Relaxed structures from a DFT study of CCCCC adsorbed on Al/Ir-terminated IrAl(110)

They can include metastable forms and reference structures, such as a clean host or a free molecule. Learned potentials proposed many of the starting structures, and made any amorphous part.

A slab (Al32C5Ir32), relaxed in rev-vdW-DF2 with the first 32 atoms held:
69
Lattice="10.4141 0 0 -3.4714 9.8185 0 0 0 22.5" pbc="T T F"
Ir 0.868 1.227 6
Al 3.471 1.227 6
Ir 6.075 1.227 6
Al 8.678 1.227 6
Al 0 3.682 6
Ir 2.603 3.682 6
Al 5.207 3.682 6
Ir 7.81 3.682 6
Ir -0.868 6.136 6
Al 1.736 6.136 6
Ir 4.339 6.136 6
Al 6.943 6.136 6
Al -1.736 8.591 6
Ir 0.868 8.591 6
Al 3.471 8.591 6
Ir 6.075 8.591 6
Al 0 0 8.126
Ir 2.603 0 8.126
Al 5.207 0 8.126
Ir 7.81 0 8.126
Ir -0.868 2.455 8.126
Al 1.736 2.455 8.126
Ir 4.339 2.455 8.126
Al 6.943 2.455 8.126
Al -1.736 4.909 8.126
Ir 0.868 4.909 8.126
Al 3.471 4.909 8.126
Ir 6.075 4.909 8.126
Ir -2.603 7.364 8.126
Al 0 7.364 8.126
Ir 2.603 7.364 8.126
Al 5.207 7.364 8.126
Ir 0.874 1.236 10.206
Al 3.471 1.222 10.244
Ir 6.099 1.216 10.219
Ir 2.603 3.682 10.19
Ir 7.81 3.682 10.248
Ir -0.892 6.147 10.219
Al 1.736 6.141 10.244
Ir 4.333 6.128 10.206
Ir 0.868 8.591 10.203
Ir 6.075 8.591 10.232
Al 8.696 1.224 10.261
Al 0.021 3.684 10.27
Al 5.186 3.68 10.27
Al 6.925 6.14 10.261
Al -1.737 8.595 10.297
Al 3.472 8.587 10.297
Ir 2.643 0.011 12.283
Ir -0.803 2.346 12.323
Ir 4.277 2.419 12.266
Ir 0.93 4.944 12.266
Ir 6.01 5.018 12.323
Ir 2.564 7.353 12.283
Ir 7.931 0.081 12.385
Al 6.761 2.541 12.416
Al -1.554 4.823 12.417
Ir 7.691 7.283 12.385
Al -0.04 7.37 12.513
Al 5.099 7.442 12.523
Al -3.363 9.74 12.523
Al 1.775 9.812 12.513
Al 1.728 2.473 12.568
Al 3.479 4.891 12.568
C 8.113 1.601 13.75
C 7.508 5.763 13.75
C 7.962 2.511 14.687
C 7.658 4.853 14.688
C 7.809 3.682 15.245

A slab (Al32C5Ir32), relaxed in rev-vdW-DF2 with the first 32 atoms held:
69
Lattice="10.4141 0 0 -3.4714 9.8185 0 0 0 22.5" pbc="T T F"
Ir 0.868 1.227 6
Al 3.471 1.227 6
Ir 6.075 1.227 6
Al 8.678 1.227 6
Al 0 3.682 6
Ir 2.603 3.682 6
Al 5.207 3.682 6
Ir 7.81 3.682 6
Ir -0.868 6.136 6
Al 1.736 6.136 6
Ir 4.339 6.136 6
Al 6.943 6.136 6
Al -1.736 8.591 6
Ir 0.868 8.591 6
Al 3.471 8.591 6
Ir 6.075 8.591 6
Al 0 0 8.126
Ir 2.603 0 8.126
Al 5.207 0 8.126
Ir 7.81 0 8.126
Ir -0.868 2.455 8.126
Al 1.736 2.455 8.126
Ir 4.339 2.455 8.126
Al 6.943 2.455 8.126
Al -1.736 4.909 8.126
Ir 0.868 4.909 8.126
Al 3.471 4.909 8.126
Ir 6.075 4.909 8.126
Ir -2.603 7.364 8.126
Al 0 7.364 8.126
Ir 2.603 7.364 8.126
Al 5.207 7.364 8.126
Ir 0.858 1.21 10.228
Ir 6.075 1.225 10.188
Al 8.643 1.213 10.245
Al 0.018 3.7 10.244
Ir 2.615 3.699 10.193
Al 5.236 3.686 10.242
Ir 7.855 3.674 10.243
Ir 4.355 6.131 10.206
Ir 0.87 8.596 10.213
Al 3.463 8.567 10.23
Ir 6.096 8.554 10.2
Al 3.491 1.227 10.267
Ir -0.891 6.131 10.276
Al 1.741 6.136 10.294
Al 6.956 6.127 10.335
Al -1.712 8.584 10.264
Ir 4.257 9.744 12.237
Al 10.197 0.004 12.303
Ir -0.81 2.465 12.287
Ir 4.427 2.472 12.269
Ir 6.055 4.865 12.303
Ir 2.659 7.364 12.288
Ir -0.76 9.723 12.342
Al 1.933 2.399 12.353
Ir 0.932 4.755 12.359
Ir -2.457 7.501 12.439
Al 6.983 2.423 12.488
Al 0.139 7.259 12.48
Al 5.249 7.324 12.536
Al 3.484 4.912 12.565
Al 1.745 9.816 12.6
Al 8.514 5.053 12.801
C -2.306 9.106 13.738
C -0.526 4.082 13.833
C 0.779 0.415 14.302
C 0.223 1.64 14.306
C -0.139 2.904 14.367

A slab (Al32C5Ir32), relaxed in rev-vdW-DF2 with the first 32 atoms held:
69
Lattice="10.4141 0 0 -3.4714 9.8185 0 0 0 22.5" pbc="T T F"
Ir 0.868 1.227 6
Al 3.471 1.227 6
Ir 6.075 1.227 6
Al 8.678 1.227 6
Al 0 3.682 6
Ir 2.603 3.682 6
Al 5.207 3.682 6
Ir 7.81 3.682 6
Ir -0.868 6.136 6
Al 1.736 6.136 6
Ir 4.339 6.136 6
Al 6.943 6.136 6
Al -1.736 8.591 6
Ir 0.868 8.591 6
Al 3.471 8.591 6
Ir 6.075 8.591 6
Al 0 0 8.126
Ir 2.603 0 8.126
Al 5.207 0 8.126
Ir 7.81 0 8.126
Ir -0.868 2.455 8.126
Al 1.736 2.455 8.126
Ir 4.339 2.455 8.126
Al 6.943 2.455 8.126
Al -1.736 4.909 8.126
Ir 0.868 4.909 8.126
Al 3.471 4.909 8.126
Ir 6.075 4.909 8.126
Ir -2.603 7.364 8.126
Al 0 7.364 8.126
Ir 2.603 7.364 8.126
Al 5.207 7.364 8.126
Ir 0.873 1.228 10.196
Ir 6.061 1.22 10.213
Ir 2.616 3.662 10.213
Ir 7.813 3.697 10.213
Ir -0.853 6.141 10.237
Al 1.728 6.142 10.248
Ir 4.362 6.131 10.212
Ir 0.867 8.575 10.237
Ir 6.076 8.586 10.196
Al 3.477 1.218 10.258
Al 8.685 1.222 10.265
Al -0.003 3.681 10.262
Al 5.233 3.664 10.278
Al 6.953 6.134 10.258
Al -1.74 8.594 10.28
Al 3.471 8.595 10.261
Ir 2.621 0.052 12.275
Ir -0.825 2.437 12.275
Ir 0.959 4.893 12.303
Al 3.501 4.889 12.336
Ir 2.649 7.284 12.301
Ir 7.766 7.329 12.274
Ir 4.369 9.783 12.275
Ir 4.47 2.444 12.39
Ir 6.128 4.788 12.392
Al 1.77 2.448 12.513
Al 7.063 2.368 12.494
Al -1.693 4.897 12.505
Al 5.224 7.332 12.515
Al -3.455 9.806 12.507
Al 1.76 9.781 12.505
Al -0.181 7.491 12.656
C 4.817 3.955 13.797
C 1.109 6.581 13.751
C 2.018 5.919 14.45
C 4.012 4.517 14.677
C 2.985 5.235 15.01

A slab (Al32C5Ir32), relaxed in rev-vdW-DF2 with the first 32 atoms held:
69
Lattice="10.4141 0 0 -3.4714 9.8185 0 0 0 22.5" pbc="T T F"
Ir 0.868 1.227 6
Al 3.471 1.227 6
Ir 6.075 1.227 6
Al 8.678 1.227 6
Al 0 3.682 6
Ir 2.603 3.682 6
Al 5.207 3.682 6
Ir 7.81 3.682 6
Ir -0.868 6.136 6
Al 1.736 6.136 6
Ir 4.339 6.136 6
Al 6.943 6.136 6
Al -1.736 8.591 6
Ir 0.868 8.591 6
Al 3.471 8.591 6
Ir 6.075 8.591 6
Al 0 0 8.126
Ir 2.603 0 8.126
Al 5.207 0 8.126
Ir 7.81 0 8.126
Ir -0.868 2.455 8.126
Al 1.736 2.455 8.126
Ir 4.339 2.455 8.126
Al 6.943 2.455 8.126
Al -1.736 4.909 8.126
Ir 0.868 4.909 8.126
Al 3.471 4.909 8.126
Ir 6.075 4.909 8.126
Ir -2.603 7.364 8.126
Al 0 7.364 8.126
Ir 2.603 7.364 8.126
Al 5.207 7.364 8.126
Ir 6.066 1.231 10.192
Ir 2.572 3.701 10.228
Al 5.205 3.687 10.245
Ir 7.813 3.668 10.217
Ir -0.872 6.142 10.234
Ir 4.336 6.14 10.199
Ir 0.856 8.619 10.21
Al 3.462 8.589 10.236
Ir 6.094 8.57 10.205
Ir 0.867 1.233 10.262
Al 3.488 1.24 10.276
Al 8.651 1.227 10.275
Al -0.017 3.679 10.272
Al 6.935 6.123 10.285
Al 1.735 6.154 10.275
Al -1.724 8.59 10.257
Ir 4.39 2.506 12.274
Ir 6.03 4.909 12.284
Ir 2.623 7.386 12.271
Ir 4.254 9.77 12.26
Al 10.21 0.061 12.364
Al 1.918 2.401 12.418
Ir 9.415 2.545 12.361
Ir 0.723 4.895 12.38
Ir -2.548 7.457 12.391
Ir -0.865 9.713 12.359
Al 3.449 4.944 12.491
Al 8.557 4.998 12.524
Al 0.089 7.334 12.492
Al 5.211 7.357 12.548
Al 5.167 0.024 12.566
Al 6.909 2.434 12.573
C 0.649 3.482 13.755
C -2.243 8.9 13.762
C 0.232 2.378 14.334
C 0.763 0.036 14.569
C 0.251 1.169 14.915
